Relaxed structures: Fd-3m ZrMo2(110) on Pnma CaSnO3(100)

1 cell of ZrMo2(110) on 1 of CaSnO3(100), with [1-10] along [001]; the film is strained by +3.9% and +2.7% in the plane and −3.0% along its normal. The learned potential PET-MAD placed the film on the substrate, for up to three pairs of terminations. DFT then relaxed up to 6 Å on each side of the interface, with the rest of the substrate held and the rest of the film rigid, and the same atoms of each slab alone.

The strained slab of Fd-3m ZrMo2(110) alone (20 Mo and 10 Zr atoms), relaxed in r2SCAN+rVV10:
30
Lattice="5.5101 0 0 0 7.8854 0 0 0 25.6" pbc="T T F"
Zr 0.975 1.926 7.179
Zr 3.729 3.961 7.178
Mo 5.158 6.785 7.16
Mo 2.412 6.974 7.17
Mo 3.694 0.909 8.269
Mo 0.934 4.985 8.264
Mo 5.051 2.922 9.564
Mo 2.295 2.966 9.567
Zr 3.686 5.924 9.601
Zr 0.932 7.849 9.6
Mo 3.677 0.978 10.895
Mo 0.922 4.909 10.895
Zr 0.925 1.967 12.167
Zr 3.68 3.919 12.166
Mo 2.303 6.888 12.167
Mo 5.06 6.886 12.165
Mo 3.681 0.971 13.465
Mo 0.924 4.917 13.468
Mo 2.308 2.945 14.755
Mo 5.063 2.945 14.756
Zr 3.683 5.922 14.784
Zr 0.928 7.854 14.783
Mo 3.686 1 16.054
Mo 0.932 4.891 16.055
Zr 0.93 1.966 17.286
Zr 3.688 3.924 17.29
Mo 2.313 6.885 17.375
Mo 5.067 6.883 17.372
Mo 3.69 0.855 18.428
Mo 0.938 5.03 18.434

The interface (14 Ca, 20 Mo, 42 O, 14 Sn and 10 Zr atoms), relaxed in r2SCAN+rVV10:
100
Lattice="5.5101 0 0 0 7.8854 0 0 0 46.08" pbc="T T F"
O 3.823 0.141 6.94
O 3.823 3.803 6.939
O 0.665 1.971 7.599
Ca 2.985 5.915 7.576
Sn 5.473 0.09 7.984
Ca 2.873 1.973 7.96
Sn 5.473 3.852 7.984
O 5.249 5.913 8.026
O 1.73 4.329 8.928
O 1.729 7.498 8.929
O 4.532 0.382 9.741
O 4.531 3.558 9.738
Ca 0.1 5.914 10.428
O 2.195 1.971 10.451
Sn 2.762 0.019 10.699
Sn 2.761 3.922 10.7
O 3.309 5.913 10.864
Ca 5.467 1.971 11.094
O 1.115 4.371 11.87
O 1.115 7.458 11.87
O 3.842 0.425 12.424
O 3.842 3.517 12.424
O 0.57 1.971 13.347
Ca 2.678 5.914 13.259
Sn 0 0 13.565
Sn 0 3.943 13.565
O 4.94 5.914 13.782
Ca 2.832 1.971 13.871
O 1.668 4.368 14.706
O 1.668 7.46 14.706
O 4.423 0.425 15.265
O 4.423 3.517 15.265
Ca 0.077 5.914 16.1
O 2.185 1.971 16.189
Sn 2.755 0 16.406
Sn 2.755 3.943 16.406
O 3.325 5.914 16.624
Ca 5.433 1.971 16.712
O 1.087 4.368 17.547
O 1.087 7.46 17.547
O 3.842 0.425 18.107
O 3.842 3.517 18.107
Ca 2.678 5.914 18.942
O 0.57 1.971 19.03
Sn 0 0 19.248
Sn 0 3.943 19.248
O 4.94 5.914 19.465
Ca 2.832 1.971 19.554
O 1.668 4.368 20.389
O 1.668 7.46 20.389
O 4.429 0.463 20.92
O 4.445 3.512 20.934
O 2.207 1.967 21.917
Ca 0.067 5.834 21.958
Sn 2.773 7.866 22.014
Sn 2.781 3.949 22.057
O 3.292 5.912 22.211
Ca 5.462 1.974 22.389
O 1.214 7.452 23.32
O 1.288 4.331 23.445
O 3.934 0.426 23.649
O 4.014 3.459 23.625
O 4.864 5.851 24.53
Ca 2.634 5.975 24.571
O 0.672 1.957 24.663
Ca 2.853 1.987 24.761
Sn 5.401 7.734 24.903
Sn 5.429 3.97 25.072
O 2.433 0.016 26.393
O 1.615 5.065 26.468
Mo 0.731 1.522 26.851
Mo 4.918 3.636 27.805
Mo 2.412 3.79 27.844
Zr 1.12 6.638 27.784
Zr 3.656 0.775 27.865
Mo 0.984 1.753 29.216
Mo 3.79 5.609 29.161
Zr 1.022 4.658 30.421
Mo 2.389 7.579 30.409
Mo 5.137 7.566 30.405
Zr 3.756 2.708 30.46
Mo 1.008 1.654 31.734
Mo 3.761 5.62 31.746
Zr 3.767 0.686 33.022
Mo 2.389 3.654 33.023
Mo 5.146 3.652 33.021
Zr 1.012 6.618 33.023
Mo 1.013 1.655 34.276
Mo 3.767 5.637 34.309
Zr 3.771 2.74 35.601
Zr 1.013 4.654 35.641
Mo 2.412 7.584 35.619
Mo 5.13 7.584 35.62
Mo 1.016 1.723 36.808
Mo 3.773 5.693 37.025
Zr 3.773 0.884 38.094
Mo 2.442 3.775 38.083
Mo 5.105 3.775 38.097
Zr 1.018 6.755 38.089
Mo 1 1.967 39.151

The strained slab of Fd-3m ZrMo2(110) alone (20 Mo and 10 Zr atoms), relaxed in r2SCAN+rVV10:
30
Lattice="5.5101 0 0 0 7.8854 0 0 0 25.6" pbc="T T F"
Mo 0.84 1.774 6.61
Mo 4.95 3.594 7.65
Mo 2.261 3.588 7.66
Zr 3.605 0.736 7.758
Zr 0.853 6.591 7.774
Mo 3.608 5.417 8.867
Mo 0.848 1.601 9.001
Zr 3.605 2.612 10.243
Zr 0.849 4.522 10.204
Mo 2.236 7.487 10.223
Mo 4.972 7.487 10.222
Mo 0.849 1.6 11.549
Mo 3.604 5.537 11.508
Zr 3.604 0.598 12.804
Mo 2.226 3.566 12.805
Mo 4.983 3.564 12.803
Zr 0.849 6.531 12.805
Mo 0.85 1.567 14.058
Mo 3.604 5.55 14.091
Zr 3.608 2.652 15.384
Zr 0.85 4.567 15.423
Mo 2.249 7.496 15.401
Mo 4.967 7.496 15.402
Mo 0.854 1.635 16.59
Mo 3.61 5.606 16.808
Zr 3.611 0.797 17.876
Mo 2.279 3.688 17.865
Mo 4.942 3.688 17.879
Zr 0.855 6.668 17.871
Mo 0.837 1.88 18.933

The interface (14 Ca, 20 Mo, 42 O, 14 Sn and 10 Zr atoms), relaxed in r2SCAN+rVV10:
100
Lattice="5.5101 0 0 0 7.8854 0 0 0 44.8" pbc="T T F"
O 3.823 0.141 6.747
O 3.823 3.803 6.747
O 0.665 1.971 7.406
Ca 2.985 5.915 7.383
Sn 5.473 0.09 7.791
Ca 2.873 1.973 7.767
Sn 5.473 3.852 7.791
O 5.249 5.913 7.833
O 1.73 4.329 8.735
O 1.729 7.498 8.737
O 4.532 0.382 9.548
O 4.531 3.558 9.546
Ca 0.1 5.914 10.235
O 2.195 1.971 10.258
Sn 2.762 0.019 10.506
Sn 2.761 3.922 10.507
O 3.309 5.913 10.672
Ca 5.467 1.971 10.902
O 1.115 4.371 11.677
O 1.115 7.458 11.678
O 3.842 0.425 12.231
O 3.842 3.517 12.231
Ca 2.678 5.914 13.066
O 0.57 1.971 13.155
Sn 0 0 13.372
Sn 0 3.943 13.372
O 4.94 5.914 13.59
Ca 2.832 1.971 13.678
O 1.668 4.368 14.513
O 1.668 7.46 14.513
O 4.423 0.425 15.072
O 4.423 3.517 15.072
Ca 0.077 5.914 15.907
O 2.185 1.971 15.996
Sn 2.755 0 16.213
Sn 2.755 3.943 16.213
O 3.325 5.914 16.431
Ca 5.433 1.971 16.52
O 1.087 4.368 17.355
O 1.087 7.46 17.355
O 3.842 0.425 17.914
O 3.842 3.517 17.914
Ca 2.678 5.914 18.749
O 0.57 1.971 18.837
Sn 0 0 19.055
Sn 0 3.943 19.055
O 4.94 5.914 19.272
Ca 2.832 1.971 19.361
O 1.668 4.368 20.196
O 1.668 7.46 20.196
O 4.441 0.424 20.737
O 4.425 3.484 20.759
Ca 0.067 5.997 21.621
O 2.176 1.961 21.671
Sn 2.793 0.004 21.887
Sn 2.738 3.922 21.853
O 3.309 5.892 22.046
Ca 5.461 1.948 22.239
O 1.043 4.39 23.047
O 1.2 7.451 23.14
O 4.06 0.478 23.45
O 3.739 3.52 23.611
Ca 2.537 5.84 24.242
O 0.776 1.97 24.566
Sn 5.342 4.095 24.723
O 4.743 6.03 24.717
Ca 2.969 1.724 24.869
Sn 0.141 0.037 24.954
O 2.139 7.55 25.838
O 2.645 4.897 26.535
Mo 0.692 2.67 26.798
Mo 3.875 6.616 26.795
Mo 2.355 0.595 27.887
Mo 5.098 0.693 27.883
Zr 3.741 3.668 27.887
Zr 1.066 5.544 27.881
Mo 1.015 2.592 29.218
Mo 3.832 6.579 29.279
Zr 3.779 1.618 30.526
Mo 2.423 4.595 30.494
Mo 5.189 4.586 30.532
Zr 1.056 7.561 30.509
Mo 1.049 2.628 31.808
Mo 3.806 6.568 31.805
Mo 2.429 0.654 33.107
Mo 5.182 0.656 33.109
Zr 3.805 3.62 33.109
Zr 1.05 5.573 33.108
Mo 1.053 2.634 34.397
Mo 3.804 6.559 34.395
Zr 3.813 1.614 35.669
Mo 2.43 4.596 35.729
Mo 5.187 4.598 35.733
Zr 1.048 7.582 35.67
Mo 1.042 2.606 37.059
Mo 3.825 6.582 37.052
Mo 2.446 0.65 38.018
Mo 5.186 0.654 38.086
Zr 3.809 3.563 38.105
Zr 1.061 5.63 38.104

The strained slab of Fd-3m ZrMo2(110) alone (20 Mo and 10 Zr atoms), relaxed in r2SCAN+rVV10:
30
Lattice="5.5101 0 0 0 7.8854 0 0 0 25.6" pbc="T T F"
Mo 1.024 2.57 7.167
Mo 3.779 6.664 7.166
Mo 2.398 0.674 8.191
Mo 5.153 0.673 8.191
Zr 3.775 3.634 8.331
Zr 1.02 5.6 8.331
Mo 1.02 2.655 9.538
Mo 3.775 6.578 9.537
Zr 3.774 1.637 10.83
Zr 1.019 7.596 10.83
Mo 2.397 4.617 10.873
Mo 5.152 4.617 10.873
Mo 1.018 2.647 12.134
Mo 3.775 6.586 12.131
Mo 2.398 0.673 13.434
Mo 5.151 0.675 13.435
Zr 3.774 3.639 13.436
Zr 1.019 5.592 13.434
Mo 1.022 2.653 14.724
Mo 3.773 6.578 14.721
Zr 3.783 1.633 15.996
Zr 1.017 7.601 15.997
Mo 2.4 4.615 16.055
Mo 5.156 4.617 16.059
Mo 1.012 2.625 17.385
Mo 3.795 6.601 17.379
Mo 2.415 0.669 18.345
Mo 5.155 0.673 18.413
Zr 3.778 3.582 18.431
Zr 1.03 5.649 18.431
